Relaxed crystal structures

CaLa2SnO6 (P21/c), relaxed in r2SCAN+rVV10:
{"group": "P2_1/n", "cell": {"a": 5.745, "b": 5.969, "c": 8.274, "beta": 89.97}, "sites": [["Sn", "2a", 0, 0, 0], ["Ca", "2d", 0, 0, 0.5], ["La", "4e", 0.5156, 0.9473, 0.2489], ["O", "4e", 0.1162, 0.0481, 0.2353], ["O", "4e", 0.7095, 0.1852, 0.057], ["O", "4e", 0.1802, 0.2885, 0.9345]]}

NaYSnO4 (Pnma), relaxed in r2SCAN+rVV10:
{"group": "Pbnm", "cell": {"a": 5.583, "b": 9.698, "c": 6.403}, "sites": [["Sn", "4a", 0, 0, 0], ["Y", "4c", 0.0643, 0.3144, 0.25], ["Na", "4c", 0.9341, 0.6751, 0.25], ["O", "4c", 0.2289, 0.045, 0.25], ["O", "4c", 0.7621, 0.9498, 0.25], ["O", "8d", 0.3614, 0.3066, -0.001]]}
